Relaxed structures: Fm-3m TiN(100) on P-3m1 Ge2Sb2Te5(0001)

5 cells of TiN(100) on 3 of Ge2Sb2Te5(0001), with [001] along [11-20]; the film is strained by +4.2% and +0.2% in the plane and −0.6% along its normal. The learned potential PET-MAD placed the film on the substrate, for up to three pairs of terminations. DFT then relaxed up to 6 Å on each side of the interface, with the rest of the substrate held and the rest of the film rigid, and the same atoms of each slab alone.

The interface (12 Ge, 30 N, 12 Sb, 30 Te and 30 Ti atoms), relaxed in r2SCAN+rVV10:
114
Lattice="4.2433 0 0 -2.1216 11.0243 0 0 0 60.48" pbc="T T F"
Te 2.125 1.227 7.738
Te 0.003 4.902 7.738
Te 2.125 8.577 7.738
Sb 0.006 0.004 9.444
Sb 2.127 3.679 9.444
Sb 0.006 7.353 9.444
Te 0.002 2.452 11.46
Te 2.124 6.127 11.46
Te 0.002 9.802 11.46
Ge 2.122 1.225 13.12
Ge 0 4.9 13.12
Ge 2.122 8.575 13.12
Te 0 0 14.839
Te 2.122 3.675 14.839
Te 0 7.35 14.839
Ge 0 2.45 16.557
Ge 2.122 6.125 16.557
Ge 0 9.799 16.557
Te 2.122 1.225 18.217
Te 0 4.9 18.217
Te 2.122 8.575 18.217
Sb 0 0 20.246
Sb 2.122 3.675 20.246
Sb 0 7.35 20.246
Te 0 2.45 21.949
Te 2.122 6.125 21.949
Te 0 9.799 21.949
Te 2.122 1.225 25.059
Te 0 4.9 25.059
Te 2.122 8.575 25.059
Sb 0 0 26.762
Sb 2.122 3.675 26.762
Sb 0 7.35 26.762
Te 0 2.45 28.791
Te 2.122 6.125 28.791
Te 0 9.799 28.791
Ge 2.122 1.225 30.45
Ge 0 4.9 30.45
Ge 2.122 8.575 30.45
Te 0 0 32.169
Te 2.122 3.675 32.169
Te 0 7.35 32.169
Ge 0 2.45 33.888
Ge 2.122 6.125 33.888
Ge 0 9.799 33.888
Te 2.103 1.215 35.616
Te 0.061 4.88 35.564
Te 2.093 8.574 35.576
Sb 2.067 3.682 37.52
Sb 0.098 0.012 37.566
Sb -0.037 7.374 37.555
Te 0.19 2.44 39.327
Te 2.05 6.154 39.285
Te -0.05 9.724 39.317
N -0.668 6.78 42.237
N 1.45 8.992 42.238
N 1.418 0.186 42.253
Ti 3.545 0.177 42.34
Ti 1.407 2.372 42.317
N 3.515 2.37 42.276
Ti -0.696 4.571 42.337
N 1.425 4.563 42.251
Ti 1.444 6.766 42.292
Ti -0.682 9.001 42.294
Ti 1.425 0.166 44.342
N 3.547 0.162 44.317
N 1.419 2.375 44.319
N -0.694 4.582 44.314
Ti 1.427 4.586 44.341
Ti -0.683 6.8 44.328
N 1.437 6.784 44.305
N -0.686 8.987 44.306
Ti 1.437 8.967 44.328
Ti 3.538 2.37 44.352
Ti 3.551 0.175 46.413
Ti 1.427 2.37 46.417
Ti -0.693 4.578 46.414
N -0.69 6.782 46.446
Ti 1.432 6.787 46.407
Ti -0.689 8.983 46.408
N 1.432 8.991 46.446
N 1.429 0.167 46.452
N 3.549 2.376 46.457
N 1.43 4.579 46.451
Ti 1.43 0.169 48.542
N 3.553 0.169 48.516
N 1.432 2.373 48.516
Ti 3.551 2.374 48.542
N -0.69 4.578 48.516
Ti 1.43 4.579 48.542
Ti -0.692 6.784 48.542
N 1.432 6.783 48.516
N -0.69 8.988 48.516
Ti 1.43 8.989 48.542
N 1.431 0.167 50.63
Ti 3.551 0.168 50.61
Ti 1.43 2.373 50.61
N 3.553 2.372 50.63
Ti -0.692 4.578 50.61
N 1.431 4.577 50.63
N -0.691 6.782 50.63
Ti 1.43 6.782 50.61
Ti -0.692 8.987 50.61
N 1.431 8.987 50.63
Ti 1.431 0.166 52.591
Ti 3.553 2.371 52.591
Ti 1.432 4.576 52.591
Ti -0.69 6.781 52.591
Ti 1.431 8.985 52.591
N 3.554 0.17 52.752
N 1.432 2.375 52.752
N -0.689 4.58 52.752
N 1.432 6.785 52.752
N -0.689 8.989 52.752

The strained slab of Fm-3m TiN(100) alone (30 N and 30 Ti atoms), relaxed in r2SCAN+rVV10:
60
Lattice="4.2433 0 0 -2.1216 11.0243 0 0 0 24" pbc="T T F"
N 1.439 0.176 6.719
N 3.561 2.381 6.719
N 1.439 4.585 6.719
N -0.682 6.79 6.719
N 1.439 8.995 6.719
Ti 3.561 0.175 6.871
Ti 1.439 2.38 6.871
Ti -0.682 4.585 6.871
Ti 1.439 6.79 6.871
Ti -0.682 8.995 6.871
N 3.561 0.176 8.838
N 1.439 2.38 8.838
N -0.682 4.585 8.838
N 1.439 6.79 8.838
N -0.682 8.995 8.838
Ti 1.439 0.176 8.865
Ti 3.561 2.381 8.865
Ti 1.439 4.586 8.865
Ti -0.682 6.79 8.865
Ti 1.439 8.995 8.865
Ti 3.561 0.176 10.925
Ti 1.44 2.38 10.925
Ti -0.682 4.585 10.925
Ti 1.44 6.79 10.925
Ti -0.682 8.995 10.925
N 1.44 0.176 10.97
N 3.561 2.381 10.97
N 1.44 4.585 10.97
N -0.682 6.79 10.97
N 1.44 8.995 10.97
N 3.562 0.176 13.035
N 1.441 2.381 13.035
N -0.681 4.586 13.035
N 1.441 6.791 13.035
N -0.681 8.996 13.035
Ti 1.439 0.177 13.06
Ti 3.56 2.382 13.06
Ti 1.439 4.587 13.06
Ti -0.683 6.791 13.06
Ti 1.439 8.996 13.06
N 1.44 0.175 15.148
Ti 3.56 0.175 15.128
Ti 1.439 2.38 15.128
N 3.562 2.38 15.148
Ti -0.683 4.585 15.128
N 1.44 4.585 15.148
N -0.682 6.789 15.148
Ti 1.439 6.79 15.128
Ti -0.683 8.995 15.128
N 1.44 8.994 15.148
Ti 1.44 0.173 17.109
Ti 3.562 2.378 17.109
Ti 1.441 4.583 17.109
Ti -0.681 6.788 17.109
Ti 1.44 8.993 17.109
N 3.563 0.177 17.27
N 1.441 2.382 17.27
N -0.68 4.587 17.27
N 1.441 6.792 17.27
N -0.68 8.997 17.27
